Relaxed surfaces of Gd2MoO6 (C2/c)

Miller indices refer to the conventional cell with roughly a = 16.5 Å, b = 11.2 Å, c = 5.4 Å, beta = 108.3°. A slab's termination, or an adsorbate's site, needn't be the most stable one. Unless it was free, the lattice is the bulk crystal's, which may come from another functional.

A (42-1) slab (32 Gd, 16 Mo and 96 O atoms), relaxed in r2SCAN:
144
Lattice="10.0482 0 0 -3.1716 15.2499 0 0 0 28.4013" pbc="T T F"
O 6.912 1.981 7.702
O 2.208 7.001 8.107
O 4.813 5.069 8.491
O -1.371 14.021 8.555
O 7.616 4.819 8.707
O -0.013 10.153 8.801
O 5.611 11.555 8.778
O 8.417 0.039 9.011
O 1.106 2.598 8.99
O 6.627 7.472 9
O 2.767 9.757 9.147
O 2.192 12.358 9.154
Mo 7.017 1.428 9.292
Mo 6.213 5.7 9.3
Gd -2.194 12.105 9.348
Gd 0.553 0.409 9.533
Gd 0.658 14.223 9.489
O 2.802 15.122 9.467
Gd 3.256 2.954 9.551
Gd -0.342 4.059 9.641
Gd -1.271 8.322 9.704
Gd 5.187 9.639 9.702
Mo 1.444 10.782 9.66
Gd 4.498 13.288 9.706
Mo 2.383 6.861 9.788
O 2.061 5.083 10.016
O 5.65 2.467 10.106
O 2.861 0.813 10.206
O 8.434 2.335 10.224
O 4.054 7.49 10.161
O 7.456 9.936 10.163
O 0.904 7.788 10.351
O -0.111 12.365 10.43
O 6.641 13.42 10.536
O 8.589 6.207 10.792
O 5.882 5.384 11.041
O 4.118 11.173 11.215
O 1.334 10.403 11.427
O 3.292 3.086 11.657
O 0.359 0.566 11.777
O -0.057 4.156 11.792
O 5.87 9.093 11.93
O 1.444 14.36 11.895
O -1.16 8.73 11.985
O 4.192 14.008 12.004
O 2.54 6.755 12.206
O -2.06 11.487 12.305
O 7.005 1.328 12.397
Gd 5.492 3.257 12.369
Mo 7.488 9.777 12.418
Gd 2.598 0.956 12.502
Mo 8.517 5.731 12.529
Gd 4.731 6.964 12.588
Gd 0.252 12.303 12.602
Gd 9.227 2.201 12.72
Gd 1.184 8.388 12.735
Gd 6.751 13.746 12.696
Mo 2.915 15.047 12.736
Gd 1.998 4.591 12.767
O 7.71 4.152 12.898
Mo 3.925 10.994 12.997
O 7.25 6.774 13.224
O 3.441 9.265 13.16
O -1.082 14.03 13.192
O 4.713 1.32 13.4
O 4.32 4.882 13.395
O -0.058 6.345 13.363
O 5.553 11.711 13.383
O 2.534 12.043 13.367
O 1.284 2.41 13.618
O 0.029 10.312 13.945
O 8.887 0.107 14.228
O 7.284 9.536 14.17
O 2.922 14.581 14.454
O 4.839 7.233 14.781
O 6.181 3.299 15.036
O 1.802 4.761 15.004
O 1.409 8.323 14.999
O 0.417 12.851 15.032
O -2.602 13.182 15.016
O 2.682 0.379 15.24
O 8.921 2.869 15.175
O 4.033 10.864 15.207
Mo -0.974 13.899 15.401
O 8.461 5.491 15.502
Gd 4.125 5.052 15.631
Gd 4.938 1.255 15.663
Gd 6.944 7.442 15.678
Mo 0.036 9.846 15.663
Gd 6.249 11.147 15.702
Gd 1.391 2.679 15.81
Gd 2.699 12.59 15.797
Mo 7.654 3.912 15.87
Gd 3.525 8.687 15.897
Gd 0.63 6.386 16.029
O -0.882 8.315 16.003
Mo 5.511 15.116 15.98
O 5.011 13.406 16.094
O 3.582 2.888 16.194
O 7.282 0.913 16.414
O -1.241 10.885 16.395
O 0.252 0.55 16.469
O 1.507 10.533 16.504
O 6.179 5.488 16.607
O 5.764 9.077 16.621
O 2.831 6.557 16.741
O 1.617 14.491 16.972
O -1.167 13.72 17.184
O 0.24 4.259 17.358
O 7.582 3.436 17.607
O 6.359 11.472 17.862
O 5.218 1.855 18.048
O 3.062 12.528 17.969
O 2.068 2.153 18.238
O 7.736 7.308 18.175
O 3.262 8.83 18.193
O 5.543 14.957 18.236
O 0.472 7.176 18.293
O 4.061 4.56 18.383
Mo 3.739 2.782 18.611
Gd 0.935 0.004 18.697
Gd 7.393 1.321 18.695
Gd -1.547 11.605 18.692
Mo 1.507 14.111 18.738
Gd 6.465 5.584 18.758
Gd 2.866 6.69 18.848
Gd 5.57 9.234 18.866
O 0.149 9.771 18.931
Gd 2.293 10.67 18.909
Gd 5.145 12.788 19.05
Mo -0.091 3.943 19.099
Mo -0.895 8.215 19.107
O 0.759 12.535 19.245
O 0.184 15.136 19.252
O 9.543 2.171 19.399
O 5.016 7.045 19.409
O 7.754 9.604 19.388
O -2.66 13.338 19.621
O 2.964 14.74 19.598
O 8.554 4.825 19.692
O 4.322 10.872 19.844
O 1.309 4.573 19.908
O 3.914 2.642 20.292
O -0.789 7.663 20.697
